Relaxed crystal structures

IrMo3Te5 (P31m), relaxed in r2SCAN+rVV10:
{"group": "P31m", "cell": {"a": 6.226, "c": 7.259}, "sites": [["Ir", "1a", 0, 0, 0], ["Mo", "3c", 0.4002, 0, 0.0333], ["Te", "2b", "1/3", "2/3", 0.2959], ["Te", "3c", 0.673, 0, 0.764]]}

IrMo3Te5 (Pmc21), relaxed in r2SCAN+rVV10:
{"group": "Pmc2_1", "cell": {"a": 79.488, "b": 3.645, "c": 5.95}, "sites": [["Mo", "2a", 0, 0.0001, -0.1634], ["Ir", "4c", 0.0171, 0.4999, 0.0864], ["Mo", "4c", 0.0349, -0.0004, -0.1634], ["Ir", "4c", 0.051, 0.5003, 0.0865], ["Te", "4c", 0.0752, 0.0005, 0.086], ["Te", "4c", 0.1207, 0.2534, 0.3403], ["Mo", "4c", 0.1433, 0.248, 0.0021], ["Te", "4c", 0.1659, 0.2515, 0.3402], ["Te", "4c", 0.2099, 0.2499, -0.0046], ["Mo", "4c", 0.2325, 0.25, 0.3336], ["Te", "4c", 0.255, 0.25, -0.0046], ["Te", "4c", 0.2991, 0.25, 0.3386], ["Mo", "4c", 0.3216, 0.25, 0.0004], ["Te", "4c", 0.3442, 0.25, 0.3386], ["Te", "4c", 0.3882, 0.25, -0.0052], ["Mo", "4c", 0.4108, 0.25, 0.333], ["Te", "4c", 0.4334, 0.25, -0.0052], ["Te", "4c", 0.4774, 0.25, 0.3382], ["Mo", "2b", 0.5, 0.25, 0]]}

IrMo5Te8 (P1), no spin, relaxed in r2SCAN+rVV10:
{"group": "P1", "cell": {"a": 7.128, "b": 7.086, "c": 7.071, "alpha": 94.11, "beta": 94.24, "gamma": 92.41}, "sites": [["Ir", "1a", 0.24, 0.42, 0.54], ["Mo", "1a", 0.5514, 0.257, 0.4049], ["Mo", "1a", 0.4131, 0.5491, 0.2329], ["Mo", "1a", 0.7473, 0.5959, 0.4468], ["Mo", "1a", 0.4536, 0.7638, 0.5757], ["Mo", "1a", 0.5906, 0.4671, 0.7437], ["Te", "1a", 0.3833, 0.1332, 0.7287], ["Te", "1a", 0.7365, 0.3845, 0.1098], ["Te", "1a", 0.1148, 0.7309, 0.3745], ["Te", "1a", 0.6127, 0.8881, 0.2519], ["Te", "1a", 0.2633, 0.6363, 0.8676], ["Te", "1a", 0.8891, 0.2684, 0.6176], ["Te", "1a", 0.2053, 0.2156, 0.2049], ["Te", "1a", 0.79, 0.8059, 0.7936]]}

Mo3Te4 (R-3), no spin, relaxed in r2SCAN+rVV10:
{"group": "R-3", "cell": {"a": 10.26, "c": 11.793}, "sites": [["Mo", "18f", 0.0151, 0.1571, 0.4035], ["Te", "6c", 0, 0, 0.2112], ["Te", "18f", 0.0047, 0.3704, 0.2531]]}

IrMo3Te5 (P-1), relaxed in r2SCAN+rVV10:
{"group": "P-1", "cell": {"a": 35.408, "b": 7.156, "c": 7.109, "alpha": 95.18, "beta": 93.74, "gamma": 93.69}, "sites": [["Ir", "2i", 0.0285, -0.0579, -0.0801], ["Mo", "2i", 0.0495, 0.416, 0.5612], ["Ir", "2i", 0.1104, 0.2347, 0.4276], ["Mo", "2i", 0.0826, 0.5384, 0.2683], ["Mo", "2i", 0.1497, 0.5862, 0.4867], ["Mo", "2i", 0.0899, 0.7454, 0.6153], ["Mo", "2i", 0.1171, 0.4572, 0.7819], ["Te", "2i", 0.0769, 0.1235, 0.7376], ["Te", "2i", 0.1477, 0.373, 0.1447], ["Te", "2i", 0.0241, 0.7288, 0.3945], ["Te", "2i", 0.1249, 0.8752, 0.2914], ["Te", "2i", 0.0499, 0.6048, 0.9136], ["Te", "2i", 0.1754, 0.2652, 0.6465], ["Te", "2i", 0.0429, 0.189, 0.2131], ["Te", "2i", 0.1582, 0.795, 0.8284], ["Mo", "2i", 0.2486, 0.4155, 0.5636], ["Ir", "2i", 0.3099, 0.2385, 0.4279], ["Mo", "2i", 0.2819, 0.5464, 0.2725], ["Mo", "2i", 0.3488, 0.5879, 0.4831], ["Mo", "2i", 0.2902, 0.7483, 0.6165], ["Mo", "2i", 0.3166, 0.4573, 0.7764], ["Te", "2i", 0.2762, 0.1217, 0.7338], ["Te", "2i", 0.3457, 0.3751, 0.1407], ["Te", "2i", 0.2227, 0.7324, 0.4069], ["Te", "2i", 0.3245, 0.881, 0.2896], ["Te", "2i", 0.252, 0.623, 0.9089], ["Te", "2i", 0.3754, 0.2592, 0.6432], ["Te", "2i", 0.2433, 0.2002, 0.2229], ["Te", "2i", 0.3587, 0.7945, 0.8279], ["Ir", "2i", 0.4464, 0.4075, 0.5538], ["Mo", "2i", 0.5091, 0.2497, 0.4139], ["Mo", "2i", 0.4822, 0.5365, 0.249], ["Te", "2i", 0.4755, 0.1254, 0.7322], ["Te", "2i", 0.5465, 0.3746, 0.1184], ["Te", "2i", 0.4221, 0.7109, 0.3923], ["Te", "2i", 0.4399, 0.2029, 0.2189]]}

IrMo3Te5 (P-1), relaxed in r2SCAN+rVV10:
{"group": "P-1", "cell": {"a": 10.355, "b": 10.276, "c": 16, "alpha": 90.47, "beta": 89.11, "gamma": 119.39}, "sites": [["Ir", "2i", 0.0117, 0.1617, -0.0753], ["Mo", "2i", -0.1484, -0.1408, -0.0682], ["Mo", "2i", 0.143, -0.0165, -0.0696], ["Te", "2i", -0.0332, -0.3292, -0.0613], ["Te", "2i", 0.3094, 0.2877, -0.0699], ["Te", "2i", -0.2842, 0.0395, -0.0682], ["Te", "2i", -0.0078, -0.0039, 0.2083], ["Mo", "2i", 0.6712, 0.4794, 0.1716], ["Ir", "2i", 0.4988, 0.1779, 0.1645], ["Mo", "2i", 0.8037, 0.3183, 0.1631], ["Te", "2i", 0.6262, 0.003, 0.1748], ["Te", "2i", 0.9907, 0.6253, 0.175], ["Te", "2i", 0.3665, 0.3505, 0.1731], ["Mo", "2i", 0.6629, 0.188, 0.3078], ["Mo", "2i", 0.8159, 0.484, 0.3101], ["Mo", "2i", 0.5072, 0.3306, 0.3102], ["Te", "2i", 0.6607, 0.6416, 0.3121], ["Te", "2i", 0.3497, 0.0265, 0.3104], ["Te", "2i", 0.9748, 0.3357, 0.3043], ["Mo", "2i", 0.651, 0.4662, 0.451], ["Mo", "2i", 0.5194, 0.1713, 0.4527], ["Ir", "2i", 0.8217, 0.336, 0.4519], ["Te", "2i", 0.7035, 0.0381, 0.4397], ["Te", "2i", 0.9563, 0.6389, 0.4503], ["Te", "2i", 0.3398, 0.3035, 0.4484], ["Te", "2i", 0.6503, 0.3237, 0.0295], ["Te", "2i", 0.6688, 0.3238, 0.5885]]}

IrMo3Te5 (P-1), no spin, relaxed in r2SCAN+rVV10:
{"group": "P-1", "cell": {"a": 10.314, "b": 10.353, "c": 15.87, "alpha": 89.04, "beta": 89.9, "gamma": 119.48}, "sites": [["Ir", "2i", 0.0062, 0.1631, 0.0698], ["Mo", "2i", -0.1534, -0.1403, 0.0754], ["Mo", "2i", 0.1404, -0.0085, 0.076], ["Te", "2i", -0.0224, -0.321, 0.077], ["Te", "2i", 0.3041, 0.3008, 0.0693], ["Te", "2i", -0.2908, 0.0352, 0.0658], ["Mo", "2i", -0.023, -0.1532, 0.2174], ["Mo", "2i", 0.1414, 0.1366, 0.2134], ["Mo", "2i", -0.1481, 0.0161, 0.2124], ["Te", "2i", 0.0303, 0.3315, 0.2025], ["Te", "2i", -0.34, -0.2904, 0.2068], ["Te", "2i", 0.2858, -0.0415, 0.2096], ["Te", "2i", -0.0149, 0.0009, 0.3575], ["Mo", "2i", 0.6726, 0.4861, 0.3089], ["Ir", "2i", 0.4964, 0.1806, 0.3082], ["Mo", "2i", 0.8004, 0.3188, 0.3088], ["Te", "2i", 0.6241, 0.0086, 0.3171], ["Te", "2i", 0.9831, 0.6178, 0.3142], ["Te", "2i", 0.3683, 0.3559, 0.3131], ["Mo", "2i", 0.6482, 0.1775, 0.4523], ["Ir", "2i", 0.8235, 0.4797, 0.4531], ["Mo", "2i", 0.5199, 0.345, 0.4506], ["Te", "2i", 0.6987, 0.6538, 0.4445], ["Te", "2i", 0.3365, 0.0439, 0.4461], ["Te", "2i", 0.9533, 0.3053, 0.4465], ["Te", "2i", 0.649, 0.3274, 0.1704], ["Te", "2i", 0.6681, 0.3368, 0.591]]}

IrMo3Te5 (P-1), relaxed in r2SCAN+rVV10:
{"group": "P-1", "cell": {"a": 10.415, "b": 10.437, "c": 15.769, "alpha": 90.62, "beta": 89.45, "gamma": 119.95}, "sites": [["Ir", "2i", 0.0103, 0.1588, -0.0729], ["Mo", "2i", -0.1521, -0.141, -0.0705], ["Mo", "2i", 0.1414, -0.0121, -0.0719], ["Te", "2i", -0.0331, -0.3216, -0.0633], ["Te", "2i", 0.3097, 0.2908, -0.07], ["Te", "2i", -0.2857, 0.0345, -0.065], ["Te", "2i", -0.0026, -0.0065, 0.2119], ["Mo", "2i", 0.6726, 0.4745, 0.1723], ["Mo", "2i", 0.5102, 0.1911, 0.168], ["Mo", "2i", 0.8035, 0.3215, 0.1653], ["Te", "2i", 0.6341, 0.0086, 0.1765], ["Te", "2i", 0.997, 0.6259, 0.1716], ["Te", "2i", 0.3654, 0.3634, 0.1758], ["Mo", "2i", 0.6641, 0.1927, 0.31], ["Ir", "2i", 0.8405, 0.4955, 0.3085], ["Ir", "2i", 0.4863, 0.3228, 0.313], ["Te", "2i", 0.6532, 0.621, 0.3122], ["Te", "2i", 0.352, 0.0307, 0.3115], ["Te", "2i", 0.9756, 0.3391, 0.3084], ["Mo", "2i", 0.6563, 0.4685, 0.4512], ["Mo", "2i", 0.5233, 0.184, 0.4548], ["Mo", "2i", 0.8151, 0.3451, 0.4541], ["Te", "2i", 0.6949, 0.041, 0.4413], ["Te", "2i", 0.9646, 0.6607, 0.4442], ["Te", "2i", 0.3333, 0.298, 0.4526], ["Te", "2i", 0.6579, 0.3301, 0.0246], ["Te", "2i", 0.6632, 0.3367, 0.5978]]}

IrMo3Te5 (P1), relaxed in r2SCAN+rVV10:
{"group": "P1", "cell": {"a": 9.311, "b": 9.162, "c": 24.449, "alpha": 102.95, "beta": 99.11, "gamma": 82.44}, "sites": [["Mo", "1a", 0.03, 0.25, 0], ["Mo", "1a", 0.9064, 0.6264, 0.0012], ["Mo", "1a", 0.7788, 0.0005, -0.0001], ["Mo", "1a", 0.6533, 0.3767, 0.0004], ["Mo", "1a", 0.5291, 0.7513, 0.001], ["Mo", "1a", 0.4045, 0.1268, 0.0004], ["Mo", "1a", 0.2792, 0.5029, 0.0013], ["Mo", "1a", 0.1553, 0.877, 0.0004], ["Te", "1a", 0.0986, 0.5001, 0.0773], ["Te", "1a", 0.9727, 0.8796, 0.0768], ["Te", "1a", 0.8456, 0.2525, 0.0758], ["Te", "1a", 0.7231, 0.628, 0.0779], ["Te", "1a", 0.5981, 1.0035, 0.0774], ["Te", "1a", 0.4729, 0.3785, 0.0778], ["Te", "1a", 0.3474, 0.7546, 0.0782], ["Te", "1a", 0.2238, 0.1281, 0.0772], ["Te", "1a", 0.0454, 0.4186, 0.9238], ["Te", "1a", 0.9205, 0.7924, 0.9236], ["Te", "1a", 0.7943, 0.1681, 0.9231], ["Te", "1a", 0.6726, 0.5439, 0.9251], ["Te", "1a", 0.5441, 0.9171, 0.924], ["Te", "1a", 0.4176, 0.2964, 0.9245], ["Te", "1a", 0.2946, 0.6683, 0.924], ["Te", "1a", 0.1704, 0.0426, 0.923], ["Te", "1a", 0.2985, 0.006, 0.3002], ["Te", "1a", -0.0554, 0.1554, 0.4723], ["Te", "1a", -0.3111, 0.0628, 0.2586], ["Mo", "1a", 0.1197, 0.0801, 0.3851], ["Ir", "1a", -0.183, 0.1078, 0.3655], ["Mo", "1a", -0.0053, 0.0349, 0.2812], ["Te", "1a", 0.2989, 0.5059, 0.2999], ["Te", "1a", -0.0555, 0.6553, 0.4721], ["Te", "1a", -0.31, 0.5612, 0.2578], ["Mo", "1a", 0.1197, 0.5798, 0.3849], ["Ir", "1a", -0.1826, 0.6086, 0.3652], ["Mo", "1a", -0.0049, 0.5341, 0.2808], ["Te", "1a", -0.3344, 0.3898, 0.3861], ["Te", "1a", 0.0238, 0.2411, 0.2151], ["Te", "1a", 0.2755, 0.3356, 0.4278], ["Mo", "1a", -0.1549, 0.3168, 0.3015], ["Ir", "1a", 0.1469, 0.2885, 0.3213], ["Mo", "1a", -0.031, 0.3623, 0.4056], ["Te", "1a", -0.3356, 0.8898, 0.3863], ["Te", "1a", 0.0177, 0.7425, 0.2148], ["Te", "1a", 0.2749, 0.8352, 0.4275], ["Mo", "1a", -0.1567, 0.8171, 0.3016], ["Ir", "1a", 0.1452, 0.788, 0.321], ["Mo", "1a", -0.0314, 0.8624, 0.4055], ["Te", "1a", 0.8579, -0.0741, 0.6157], ["Te", "1a", 0.5035, 0.073, 0.787], ["Te", "1a", 0.2475, -0.0198, 0.5742], ["Mo", "1a", 0.6786, -0.0015, 0.7003], ["Ir", "1a", 0.3768, 0.0273, 0.6807], ["Mo", "1a", 0.5538, -0.0469, 0.5963], ["Te", "1a", 0.8567, 0.4258, 0.6159], ["Te", "1a", 0.4982, 0.5745, 0.7867], ["Te", "1a", 0.2468, 0.4798, 0.574], ["Mo", "1a", 0.677, 0.4988, 0.7005], ["Ir", "1a", 0.3752, 0.5273, 0.6805], ["Mo", "1a", 0.5533, 0.4532, 0.5963], ["Te", "1a", 0.2232, 0.3095, 0.7018], ["Te", "1a", 0.5781, 0.1603, 0.5298], ["Te", "1a", 0.8319, 0.2544, 0.7442], ["Mo", "1a", 0.4027, 0.2357, 0.6169], ["Ir", "1a", 0.7048, 0.207, 0.6368], ["Mo", "1a", 0.5268, 0.2815, 0.7211], ["Te", "1a", 0.2233, 0.8095, 0.7014], ["Te", "1a", 0.5779, 0.6601, 0.5296], ["Te", "1a", 0.833, 0.7531, 0.7434], ["Mo", "1a", 0.4025, 0.7354, 0.6166], ["Ir", "1a", 0.7051, 0.7078, 0.6364], ["Mo", "1a", 0.5272, 0.7806, 0.7205]]}

IrMo3Te5 (P-1), relaxed in r2SCAN:
{"group": "P-1", "cell": {"a": 10.47, "b": 10.485, "c": 15.955, "alpha": 89.15, "beta": 89.83, "gamma": 119.54}, "sites": [["Ir", "2i", 0.0048, 0.1608, 0.07], ["Mo", "2i", -0.1511, -0.1396, 0.0755], ["Mo", "2i", 0.139, -0.0072, 0.0762], ["Te", "2i", -0.02, -0.3155, 0.0768], ["Te", "2i", 0.2982, 0.2981, 0.0693], ["Te", "2i", -0.2875, 0.0326, 0.0656], ["Mo", "2i", -0.0221, -0.1506, 0.2173], ["Mo", "2i", 0.1382, 0.1356, 0.2132], ["Mo", "2i", -0.1475, 0.0144, 0.2119], ["Te", "2i", 0.0254, 0.3257, 0.2035], ["Te", "2i", -0.3347, -0.2898, 0.2071], ["Te", "2i", 0.2835, -0.0367, 0.2103], ["Te", "2i", -0.0161, 0.0012, 0.3565], ["Mo", "2i", 0.6715, 0.4838, 0.3091], ["Ir", "2i", 0.498, 0.1808, 0.3085], ["Mo", "2i", 0.7987, 0.3191, 0.3092], ["Te", "2i", 0.6262, 0.0125, 0.3162], ["Te", "2i", 0.9774, 0.6162, 0.3131], ["Te", "2i", 0.3702, 0.3513, 0.3122], ["Mo", "2i", 0.6488, 0.1795, 0.4515], ["Ir", "2i", 0.8214, 0.4791, 0.4524], ["Mo", "2i", 0.5209, 0.3441, 0.4499], ["Te", "2i", 0.6956, 0.6493, 0.445], ["Te", "2i", 0.3413, 0.0451, 0.4466], ["Te", "2i", 0.9506, 0.3087, 0.4471], ["Te", "2i", 0.6488, 0.326, 0.1716], ["Te", "2i", 0.6683, 0.3376, 0.5893]]}

IrMo3Te5 (C2/m), relaxed in r2SCAN+rVV10:
{"group": "C2/m", "cell": {"a": 21.76, "b": 3.577, "c": 24.83, "beta": 113.24}, "sites": [["Ir", "4i", 0.0252, 0, 0.0551], ["Ir", "4i", 0.3963, 0, 0.8698], ["Mo", "4i", 0.048, 0, 0.374], ["Mo", "4i", 0.1671, 0, 0.0982], ["Mo", "4i", 0.2609, 0, 0.8112], ["Mo", "4i", 0.3475, 0, 0.5538], ["Mo", "4i", 0.3561, 0, 0.2632], ["Mo", "4i", 0.4253, 0, 0.993], ["Te", "4i", 0.0478, 0, 0.7438], ["Te", "4i", 0.0934, 0, 0.4923], ["Te", "4i", 0.1686, 0, 0.9929], ["Te", "4i", 0.1491, 0, 0.2152], ["Te", "4i", 0.2039, 0, 0.6918], ["Te", "4i", 0.2495, 0, 0.4385], ["Te", "4i", 0.3051, 0, 0.1447], ["Te", "4i", 0.393, 0, 0.6713], ["Te", "4i", 0.4504, 0, 0.3794], ["Te", "4i", 0.4757, 0, 0.1138]]}
